Relaxed structures: P4/nmm CuMnAs(110) on P63mc AlN(0001)B

2 cells of CuMnAs(110) on 8 of AlN(0001)B, with [001] along [11-20]; the film is strained by +0.6% and −1.1% in the plane and +0.3% along its normal. The learned potential PET-MAD placed the film on the substrate, for up to three pairs of terminations. DFT then relaxed up to 6 Å on each side of the interface, with the rest of the substrate held and the rest of the film rigid, and the same atoms of each slab alone.

The interface (72 Al, 20 As, 20 Cu, 20 Mn and 72 N atoms), relaxed in r2SCAN+rVV10:
204
Lattice="6.2031 0 0 0 10.7442 0 0 0 50.4" pbc="T T F"
N 3.1 5.369 7.634
N 6.202 10.741 7.634
Al 1.361 0.788 8.718
Al 4.839 0.787 8.716
Al 3.099 3.798 8.718
Al 1.738 6.159 8.716
Al 4.463 6.16 8.718
Al 6.201 9.17 8.718
N 3.099 1.789 9.081
N 6.2 7.161 9.081
Al 6.2 3.582 9.343
Al 3.099 8.954 9.343
N 6.2 1.818 9.55
N 1.525 4.463 9.552
N 4.672 4.463 9.553
N 3.099 7.19 9.55
N 1.571 9.835 9.553
N 4.627 9.835 9.552
Al 3.1 1.791 11.193
Al 6.201 7.163 11.193
Al 6.202 1.767 11.417
Al 1.572 4.49 11.418
Al 4.63 4.489 11.419
Al 3.1 7.139 11.417
Al 1.529 9.861 11.419
Al 4.673 9.862 11.418
N 1.576 0.911 11.942
N 4.624 0.911 11.942
N 3.1 3.551 11.942
N 1.522 6.284 11.942
N 4.677 6.283 11.942
N 6.202 8.923 11.942
N 6.202 3.581 11.96
N 3.101 8.953 11.96
Al 1.551 0.895 13.845
Al 4.652 0.895 13.845
Al 0 3.581 13.845
Al 3.102 3.581 13.845
Al 1.551 6.267 13.845
Al 4.652 6.267 13.845
Al 0 8.954 13.845
Al 3.102 8.954 13.845
N 0 1.791 14.434
N 3.102 1.791 14.434
N 1.551 4.477 14.434
N 4.652 4.477 14.434
N 0 7.163 14.434
N 3.102 7.163 14.434
N 1.551 9.849 14.434
N 4.652 9.849 14.434
Al 0 1.791 16.331
Al 3.102 1.791 16.331
Al 1.551 4.477 16.331
Al 4.652 4.477 16.331
Al 0 7.163 16.331
Al 3.102 7.163 16.331
Al 1.551 9.849 16.331
Al 4.652 9.849 16.331
N 1.551 0.895 16.92
N 4.652 0.895 16.92
N 0 3.581 16.92
N 3.102 3.581 16.92
N 1.551 6.267 16.92
N 4.652 6.267 16.92
N 0 8.954 16.92
N 3.102 8.954 16.92
Al 1.551 0.895 18.817
Al 4.652 0.895 18.817
Al 0 3.581 18.817
Al 3.102 3.581 18.817
Al 1.551 6.267 18.817
Al 4.652 6.267 18.817
Al 0 8.954 18.817
Al 3.102 8.954 18.817
N 0 1.791 19.405
N 3.102 1.791 19.405
N 1.551 4.477 19.405
N 4.652 4.477 19.405
N 0 7.163 19.405
N 3.102 7.163 19.405
N 1.551 9.849 19.405
N 4.652 9.849 19.405
Al 0 1.791 21.303
Al 3.102 1.791 21.303
Al 1.551 4.477 21.303
Al 4.652 4.477 21.303
Al 0 7.163 21.303
Al 3.102 7.163 21.303
Al 1.551 9.849 21.303
Al 4.652 9.849 21.303
N 1.551 0.895 21.891
N 4.652 0.895 21.891
N 0 3.581 21.891
N 3.102 3.581 21.891
N 1.551 6.267 21.891
N 4.652 6.267 21.891
N 0 8.954 21.891
N 3.102 8.954 21.891
Al 1.551 0.895 23.789
Al 4.652 0.895 23.789
Al 0 3.581 23.789
Al 3.102 3.581 23.789
Al 1.551 6.267 23.789
Al 4.652 6.267 23.789
Al 0 8.954 23.789
Al 3.102 8.954 23.789
N 0.001 1.796 24.372
N 3.108 1.799 24.375
N 1.558 4.477 24.383
N 4.649 4.476 24.388
N 0.002 7.159 24.38
N 3.104 7.164 24.384
N 1.554 9.848 24.368
N 4.649 9.851 24.369
Al 0.025 1.804 26.268
Al 3.126 1.798 26.268
Al 1.575 4.489 26.276
Al 4.655 4.496 26.286
Al 0.003 7.168 26.282
Al 3.122 7.176 26.284
Al 1.557 9.859 26.265
Al 4.652 9.86 26.265
N 1.58 0.91 26.809
N 4.68 0.906 26.844
N 0.02 3.614 26.844
N 6.201 8.969 26.819
N 3.109 3.583 26.919
N 1.571 6.271 26.865
N 4.66 6.273 26.875
N 3.106 8.968 26.875
Al 1.593 0.905 28.698
Al 6.199 3.588 28.721
Al 1.565 6.378 28.748
Al 6.173 9.019 28.719
Al 4.73 0.856 28.752
Al 3.186 3.496 28.829
Al 4.678 6.289 28.79
Al 3.091 8.995 28.796
N 0.066 1.823 29.216
N 0.004 7.244 29.245
N 3.142 7.199 29.345
N 1.515 9.896 29.268
N 3.169 1.689 29.351
N 4.684 4.482 29.359
Cu 1.526 4.562 30.437
Cu 0.637 2.247 31.079
Cu 0.388 7.299 31.143
Cu 0.829 10.226 31.13
Mn 3.077 1.036 31.338
Mn 2.946 6.826 31.336
Mn 4.889 4.176 31.371
As 2.533 3.481 32.285
As 5.381 0.858 32.365
As 2.55 9.144 32.365
Mn 4.982 9.043 32.488
As 5.079 6.372 32.661
Cu 1.025 5.251 32.836
Cu 0.935 7.694 33.54
Cu 0.767 2.365 33.595
Cu 0.897 10.386 33.695
Mn 2.884 3.668 34.905
As 2.382 6.289 34.922
As 2.458 0.996 35.005
Mn 4.958 1.013 34.96
As 5.418 3.692 34.959
Mn 2.934 9.019 34.959
As 5.415 9.01 35.042
Mn 4.883 6.301 35.12
Cu 0.824 2.31 36.3
Cu 0.824 4.996 36.3
Cu 0.824 7.682 36.3
Cu 0.824 10.368 36.3
Mn 2.931 0.967 37.639
As 5.389 0.967 37.639
As 2.462 3.653 37.639
Mn 4.92 3.653 37.639
Mn 2.931 6.339 37.639
As 5.389 6.339 37.639
As 2.462 9.025 37.639
Mn 4.92 9.025 37.639
Cu 0.824 2.31 38.977
Cu 0.824 4.996 38.977
Cu 0.824 7.682 38.977
Cu 0.824 10.368 38.977
As 2.462 0.967 40.316
Mn 4.92 0.967 40.316
Mn 2.931 3.653 40.316
As 5.389 3.653 40.316
As 2.462 6.339 40.316
Mn 4.92 6.339 40.316
Mn 2.931 9.025 40.316
As 5.389 9.025 40.316
Cu 0.824 2.31 41.655
Cu 0.824 4.996 41.655
Cu 0.824 7.682 41.655
Cu 0.824 10.368 41.655
Mn 2.931 0.967 42.994
As 5.389 0.967 42.994
As 2.462 3.653 42.994
Mn 4.92 3.653 42.994
Mn 2.931 6.339 42.994
As 5.389 6.339 42.994
As 2.462 9.025 42.994
Mn 4.92 9.025 42.994

The strained slab of P4/nmm CuMnAs(110) alone (20 As, 20 Cu and 20 Mn atoms), relaxed in r2SCAN+rVV10:
60
Lattice="6.2031 0 0 0 10.7442 0 0 0 25.6" pbc="T T F"
Cu 1.527 2.231 7.007
Cu 1.527 4.916 7.007
Cu 1.527 7.603 7.007
Cu 1.527 10.288 7.007
As 6.071 0.887 7.919
As 3.187 3.573 7.921
As 6.071 6.259 7.919
As 3.187 8.945 7.921
Mn 3.577 0.888 8.129
Mn 5.68 3.573 8.129
Mn 3.577 6.26 8.129
Mn 5.68 8.946 8.129
Cu 1.527 2.229 9.528
Cu 1.527 4.915 9.528
Cu 1.527 7.601 9.528
Cu 1.527 10.288 9.528
Mn 5.653 0.886 10.745
Mn 3.605 3.572 10.745
Mn 5.653 6.258 10.745
Mn 3.605 8.944 10.745
As 3.178 0.886 10.793
As 6.08 3.572 10.793
As 3.178 6.258 10.793
As 6.08 8.944 10.793
Cu 1.528 2.228 12.131
Cu 1.528 4.914 12.131
Cu 1.528 7.6 12.131
Cu 1.528 10.286 12.131
Mn 3.635 0.885 13.469
As 6.093 0.885 13.469
As 3.165 3.571 13.469
Mn 5.623 3.571 13.469
Mn 3.635 6.257 13.469
As 6.093 6.257 13.469
As 3.165 8.943 13.469
Mn 5.623 8.943 13.469
Cu 1.528 2.228 14.808
Cu 1.528 4.914 14.808
Cu 1.528 7.6 14.808
Cu 1.528 10.286 14.808
As 3.165 0.885 16.147
Mn 5.623 0.885 16.147
Mn 3.635 3.571 16.147
As 6.093 3.571 16.147
As 3.165 6.257 16.147
Mn 5.623 6.257 16.147
Mn 3.635 8.943 16.147
As 6.093 8.943 16.147
Cu 1.528 2.228 17.486
Cu 1.528 4.914 17.486
Cu 1.528 7.6 17.486
Cu 1.528 10.286 17.486
Mn 3.635 0.885 18.824
As 6.093 0.885 18.824
As 3.165 3.571 18.824
Mn 5.623 3.571 18.824
Mn 3.635 6.257 18.824
As 6.093 6.257 18.824
As 3.165 8.943 18.824
Mn 5.623 8.943 18.824

The interface (72 Al, 20 As, 20 Cu, 20 Mn and 72 N atoms), relaxed in r2SCAN+rVV10:
204
Lattice="6.2031 0 0 0 10.7442 0 0 0 50.4" pbc="T T F"
N 3.1 5.369 7.29
N 6.202 10.741 7.29
Al 1.361 0.788 8.374
Al 4.839 0.787 8.372
Al 3.099 3.798 8.374
Al 1.738 6.159 8.372
Al 4.463 6.16 8.374
Al 6.201 9.17 8.374
N 3.099 1.789 8.737
N 6.2 7.161 8.737
Al 6.2 3.582 8.999
Al 3.099 8.954 8.999
N 6.2 1.818 9.206
N 1.525 4.463 9.208
N 4.672 4.463 9.209
N 3.099 7.19 9.206
N 1.571 9.835 9.209
N 4.627 9.835 9.208
Al 3.1 1.791 10.849
Al 6.201 7.163 10.849
Al 6.202 1.767 11.073
Al 1.572 4.49 11.074
Al 4.63 4.489 11.075
Al 3.1 7.139 11.073
Al 1.529 9.861 11.075
Al 4.673 9.862 11.074
N 1.576 0.911 11.598
N 4.624 0.911 11.598
N 3.1 3.551 11.598
N 6.202 3.581 11.616
N 1.522 6.284 11.598
N 4.677 6.283 11.598
N 6.202 8.923 11.598
N 3.101 8.953 11.616
Al 1.551 0.895 13.501
Al 4.652 0.895 13.501
Al 0 3.581 13.501
Al 3.102 3.581 13.501
Al 1.551 6.267 13.501
Al 4.652 6.267 13.501
Al 0 8.954 13.501
Al 3.102 8.954 13.501
N 0 1.791 14.09
N 3.102 1.791 14.09
N 1.551 4.477 14.09
N 4.652 4.477 14.09
N 0 7.163 14.09
N 3.102 7.163 14.09
N 1.551 9.849 14.09
N 4.652 9.849 14.09
Al 0 1.791 15.987
Al 3.102 1.791 15.987
Al 1.551 4.477 15.987
Al 4.652 4.477 15.987
Al 0 7.163 15.987
Al 3.102 7.163 15.987
Al 1.551 9.849 15.987
Al 4.652 9.849 15.987
N 1.551 0.895 16.576
N 4.652 0.895 16.576
N 0 3.581 16.576
N 3.102 3.581 16.576
N 1.551 6.267 16.576
N 4.652 6.267 16.576
N 0 8.954 16.576
N 3.102 8.954 16.576
Al 1.551 0.895 18.473
Al 4.652 0.895 18.473
Al 0 3.581 18.473
Al 3.102 3.581 18.473
Al 1.551 6.267 18.473
Al 4.652 6.267 18.473
Al 0 8.954 18.473
Al 3.102 8.954 18.473
N 0 1.791 19.061
N 3.102 1.791 19.061
N 1.551 4.477 19.061
N 4.652 4.477 19.061
N 0 7.163 19.061
N 3.102 7.163 19.061
N 1.551 9.849 19.061
N 4.652 9.849 19.061
Al 0 1.791 20.959
Al 3.102 1.791 20.959
Al 1.551 4.477 20.959
Al 4.652 4.477 20.959
Al 0 7.163 20.959
Al 3.102 7.163 20.959
Al 1.551 9.849 20.959
Al 4.652 9.849 20.959
N 1.551 0.895 21.547
N 4.652 0.895 21.547
N 0 3.581 21.547
N 3.102 3.581 21.547
N 1.551 6.267 21.547
N 4.652 6.267 21.547
N 0 8.954 21.547
N 3.102 8.954 21.547
Al 1.551 0.895 23.445
Al 4.652 0.895 23.445
Al 0 3.581 23.445
Al 3.102 3.581 23.445
Al 1.551 6.267 23.445
Al 4.652 6.267 23.445
Al 0 8.954 23.445
Al 3.102 8.954 23.445
N 3.102 1.794 24.04
N 6.198 1.79 24.023
N 1.553 4.477 24.038
N 4.65 4.477 24.032
N 3.099 7.162 24.032
N 6.2 7.161 24.026
N 4.649 9.851 24.028
N 1.549 9.849 24.052
Al 3.08 1.805 25.939
Al 6.19 1.79 25.909
Al 1.549 4.479 25.94
Al 4.639 4.476 25.926
Al 3.083 7.163 25.926
Al 6.177 7.159 25.913
Al 4.63 9.844 25.92
Al 1.531 9.86 25.974
N 1.526 0.927 26.511
N 4.636 0.892 26.52
N 3.099 3.592 26.545
N 6.193 3.575 26.483
N 1.521 6.278 26.517
N 4.631 6.265 26.506
N 3.099 8.947 26.514
N 6.16 8.94 26.5
Al 1.536 0.89 28.425
Al 4.606 0.902 28.406
Al 0.044 3.649 28.364
Al 1.517 6.196 28.425
Al 4.591 6.245 28.395
Al 3 8.917 28.414
Al 6.186 8.977 28.394
Al 3.105 3.604 28.477
N 1.503 9.863 28.819
N 3.063 1.797 28.993
N 6.177 1.837 28.976
N 4.708 4.487 28.982
N 3.046 7.133 28.981
N 6.148 7.157 28.978
As 5.709 1.774 30.903
As 5.694 7.298 30.901
Mn 3.115 1.783 31.049
Mn 3.102 7.188 31.041
Mn 4.95 4.502 31.054
Mn 5.095 9.901 31.066
As 2.476 4.5 31.213
As 2.633 9.873 31.333
Cu 0.872 5.92 32.332
Cu 0.942 0.5 32.368
Cu 0.897 3.111 32.366
Cu 0.954 8.524 32.389
Mn 3.067 4.493 33.728
As 5.547 4.503 33.745
As 2.622 1.797 33.759
Mn 5.093 1.816 33.826
As 2.618 7.187 33.754
Mn 5.091 7.188 33.824
Mn 3.098 9.864 33.819
As 5.564 9.873 33.761
Cu 0.986 0.469 35.094
Cu 0.989 3.163 35.073
Cu 0.988 5.837 35.07
Cu 0.987 8.528 35.096
Mn 3.09 1.811 36.424
As 5.548 1.811 36.424
As 2.62 4.497 36.424
Mn 5.078 4.497 36.424
Mn 3.09 7.183 36.424
As 5.548 7.183 36.424
As 2.62 9.869 36.424
Mn 5.078 9.869 36.424
Cu 0.982 0.468 37.762
Cu 0.982 3.154 37.762
Cu 0.982 5.84 37.762
Cu 0.982 8.526 37.762
As 2.62 1.811 39.101
Mn 5.078 1.811 39.101
Mn 3.09 4.497 39.101
As 5.548 4.497 39.101
As 2.62 7.183 39.101
Mn 5.078 7.183 39.101
Mn 3.09 9.869 39.101
As 5.548 9.869 39.101
Cu 0.982 0.468 40.44
Cu 0.982 3.154 40.44
Cu 0.982 5.84 40.44
Cu 0.982 8.526 40.44
Mn 3.09 1.811 41.779
As 5.548 1.811 41.779
As 2.62 4.497 41.779
Mn 5.078 4.497 41.779
Mn 3.09 7.183 41.779
As 5.548 7.183 41.779
As 2.62 9.869 41.779
Mn 5.078 9.869 41.779
Cu 0.982 0.468 43.117
Cu 0.982 3.154 43.117
Cu 0.982 5.84 43.117
Cu 0.982 8.526 43.117

The strained slab of P4/nmm CuMnAs(110) alone (20 As, 20 Cu and 20 Mn atoms), relaxed in r2SCAN+rVV10:
60
Lattice="6.2031 0 0 0 10.7442 0 0 0 25.6" pbc="T T F"
As 5.526 1.829 6.745
As 2.51 4.516 6.745
As 5.526 7.201 6.745
As 2.51 9.888 6.745
Mn 3.05 1.829 6.939
Mn 4.986 4.515 6.94
Mn 3.05 7.201 6.939
Mn 4.986 9.887 6.94
Cu 0.916 0.486 8.062
Cu 0.917 3.172 8.061
Cu 0.916 5.858 8.062
Cu 0.917 8.544 8.061
Mn 5.035 1.828 9.358
Mn 3 4.514 9.358
Mn 5.035 7.2 9.358
Mn 3 9.887 9.358
As 2.535 1.828 9.527
As 5.5 4.514 9.527
As 2.535 7.2 9.527
As 5.5 9.886 9.527
Cu 0.917 0.484 10.806
Cu 0.916 3.17 10.806
Cu 0.917 5.856 10.806
Cu 0.916 8.542 10.806
Mn 3.024 1.826 12.131
As 5.482 1.826 12.131
As 2.554 4.512 12.131
Mn 5.012 4.512 12.131
Mn 3.024 7.198 12.131
As 5.482 7.198 12.131
As 2.554 9.884 12.131
Mn 5.012 9.884 12.131
Cu 0.916 0.483 13.469
Cu 0.916 3.169 13.469
Cu 0.916 5.855 13.469
Cu 0.916 8.541 13.469
As 2.554 1.826 14.808
Mn 5.012 1.826 14.808
Mn 3.024 4.512 14.808
As 5.482 4.512 14.808
As 2.554 7.198 14.808
Mn 5.012 7.198 14.808
Mn 3.024 9.884 14.808
As 5.482 9.884 14.808
Cu 0.916 0.483 16.147
Cu 0.916 3.169 16.147
Cu 0.916 5.855 16.147
Cu 0.916 8.541 16.147
Mn 3.024 1.826 17.486
As 5.482 1.826 17.486
As 2.554 4.512 17.486
Mn 5.012 4.512 17.486
Mn 3.024 7.198 17.486
As 5.482 7.198 17.486
As 2.554 9.884 17.486
Mn 5.012 9.884 17.486
Cu 0.916 0.483 18.824
Cu 0.916 3.169 18.824
Cu 0.916 5.855 18.824
Cu 0.916 8.541 18.824

The interface (72 Al, 20 As, 20 Cu, 20 Mn and 72 N atoms), relaxed in r2SCAN+rVV10:
204
Lattice="6.2031 0 0 0 10.7442 0 0 0 48" pbc="T T F"
Al 1.517 0.88 6.919
Al 4.677 0.877 6.918
Al 3.097 3.615 6.918
Al 1.576 6.249 6.918
Al 4.619 6.252 6.919
Al 6.199 8.987 6.918
N 3.099 1.79 7.14
N 6.2 7.162 7.14
N 6.198 1.747 7.172
N 1.583 4.497 7.173
N 4.606 4.501 7.174
N 3.096 7.119 7.172
N 1.505 9.873 7.174
N 4.684 9.869 7.173
Al 6.202 1.835 9.029
Al 1.512 4.454 9.028
Al 4.692 4.454 9.029
Al 3.101 7.207 9.029
Al 1.59 9.826 9.029
Al 4.613 9.826 9.028
Al 3.101 1.791 9.151
Al 0 7.164 9.151
N 1.55 0.896 9.641
N 4.652 0.895 9.642
N 3.101 3.581 9.642
N 1.55 6.267 9.642
N 4.652 6.268 9.641
N 6.202 8.953 9.642
N 0.001 3.58 9.688
N 3.102 8.952 9.688
Al 1.551 0.895 11.552
Al 4.652 0.895 11.552
Al 0 3.581 11.552
Al 3.102 3.581 11.552
Al 1.551 6.267 11.552
Al 4.652 6.267 11.552
Al 0 8.954 11.552
Al 3.102 8.954 11.552
N 0 1.791 12.141
N 3.102 1.791 12.141
N 1.551 4.477 12.141
N 4.652 4.477 12.141
N 0 7.163 12.141
N 3.102 7.163 12.141
N 1.551 9.849 12.141
N 4.652 9.849 12.141
Al 0 1.791 14.038
Al 3.102 1.791 14.038
Al 1.551 4.477 14.038
Al 4.652 4.477 14.038
Al 0 7.163 14.038
Al 3.102 7.163 14.038
Al 1.551 9.849 14.038
Al 4.652 9.849 14.038
N 1.551 0.895 14.627
N 4.652 0.895 14.627
N 0 3.581 14.627
N 3.102 3.581 14.627
N 1.551 6.267 14.627
N 4.652 6.267 14.627
N 0 8.954 14.627
N 3.102 8.954 14.627
Al 1.551 0.895 16.524
Al 4.652 0.895 16.524
Al 0 3.581 16.524
Al 3.102 3.581 16.524
Al 1.551 6.267 16.524
Al 4.652 6.267 16.524
Al 0 8.954 16.524
Al 3.102 8.954 16.524
N 0 1.791 17.113
N 3.102 1.791 17.113
N 1.551 4.477 17.113
N 4.652 4.477 17.113
N 0 7.163 17.113
N 3.102 7.163 17.113
N 1.551 9.849 17.113
N 4.652 9.849 17.113
Al 0 1.791 19.01
Al 3.102 1.791 19.01
Al 1.551 4.477 19.01
Al 4.652 4.477 19.01
Al 0 7.163 19.01
Al 3.102 7.163 19.01
Al 1.551 9.849 19.01
Al 4.652 9.849 19.01
N 1.551 0.895 19.599
N 4.652 0.895 19.599
N 0 3.581 19.599
N 3.102 3.581 19.599
N 1.551 6.267 19.599
N 4.652 6.267 19.599
N 0 8.954 19.599
N 3.102 8.954 19.599
Al 1.551 0.895 21.496
Al 4.652 0.895 21.496
Al 0 3.581 21.496
Al 3.102 3.581 21.496
Al 1.551 6.267 21.496
Al 4.652 6.267 21.496
Al 0 8.954 21.496
Al 3.102 8.954 21.496
N 0 1.791 22.084
N 3.102 1.791 22.084
N 1.551 4.477 22.084
N 4.652 4.477 22.084
N 0 7.163 22.084
N 3.102 7.163 22.084
N 1.551 9.849 22.084
N 4.652 9.849 22.084
Al 0.051 1.811 23.989
Al 3.144 1.814 23.994
Al 1.589 4.538 23.972
Al 4.686 4.497 23.967
Al 0.051 7.183 23.989
Al 3.144 7.186 23.994
Al 1.589 9.91 23.972
Al 4.686 9.869 23.967
N 0.05 3.616 24.52
N 3.125 3.618 24.534
N 0.05 8.988 24.52
N 3.125 8.99 24.534
N 4.707 0.904 24.59
N 1.604 0.954 24.64
N 1.604 6.326 24.64
N 4.707 6.276 24.59
Al 0.123 3.684 26.377
Al 3.095 3.673 26.405
Al 3.095 9.045 26.405
Al 0.123 9.056 26.377
Al 4.741 0.826 26.491
Al 4.741 6.198 26.491
Al 1.664 1.013 26.608
Al 1.664 6.386 26.608
N 4.712 4.395 27.028
N 1.599 4.58 27.029
N 4.712 9.768 27.028
N 1.599 9.952 27.029
N 0.021 1.919 27.115
N 3.317 1.913 27.114
N 0.021 7.292 27.115
N 3.317 7.285 27.114
Al 4.72 2.84 28.187
Al 4.72 8.212 28.187
Cu 1.204 4.63 29.012
Cu 1.204 10.002 29.012
Cu 0.81 2.013 29.149
Cu 0.81 7.385 29.149
As 2.731 3.214 30.286
As 2.731 8.586 30.286
As 5.717 0.433 30.386
Mn 3.2 0.56 30.416
As 5.717 5.805 30.386
Mn 3.2 5.932 30.416
Mn 5.175 3.204 30.676
Mn 5.175 8.576 30.676
Cu 1.132 1.883 31.75
Cu 1.132 7.255 31.75
Cu 1.175 4.571 31.769
Cu 1.175 9.943 31.769
Mn 3.248 3.246 33.015
Mn 3.248 8.618 33.015
Mn 5.3 0.545 33.053
As 2.803 0.561 33.082
As 2.803 5.933 33.082
Mn 5.3 5.917 33.053
As 5.728 3.23 33.154
As 5.728 8.602 33.154
Cu 1.185 1.893 34.424
Cu 1.185 4.579 34.424
Cu 1.185 7.265 34.424
Cu 1.185 9.951 34.424
Mn 3.292 0.55 35.763
As 5.75 0.55 35.763
As 2.823 3.236 35.763
Mn 5.281 3.236 35.763
Mn 3.292 5.922 35.763
As 5.75 5.922 35.763
As 2.823 8.608 35.763
Mn 5.281 8.608 35.763
Cu 1.185 1.893 37.102
Cu 1.185 4.579 37.102
Cu 1.185 7.265 37.102
Cu 1.185 9.951 37.102
As 2.823 0.55 38.441
Mn 5.281 0.55 38.441
Mn 3.292 3.236 38.441
As 5.75 3.236 38.441
As 2.823 5.922 38.441
Mn 5.281 5.922 38.441
Mn 3.292 8.608 38.441
As 5.75 8.608 38.441
Cu 1.185 1.893 39.779
Cu 1.185 4.579 39.779
Cu 1.185 7.265 39.779
Cu 1.185 9.951 39.779
Mn 3.292 0.55 41.118
As 5.75 0.55 41.118
As 2.823 3.236 41.118
Mn 5.281 3.236 41.118
Mn 3.292 5.922 41.118
As 5.75 5.922 41.118
As 2.823 8.608 41.118
Mn 5.281 8.608 41.118
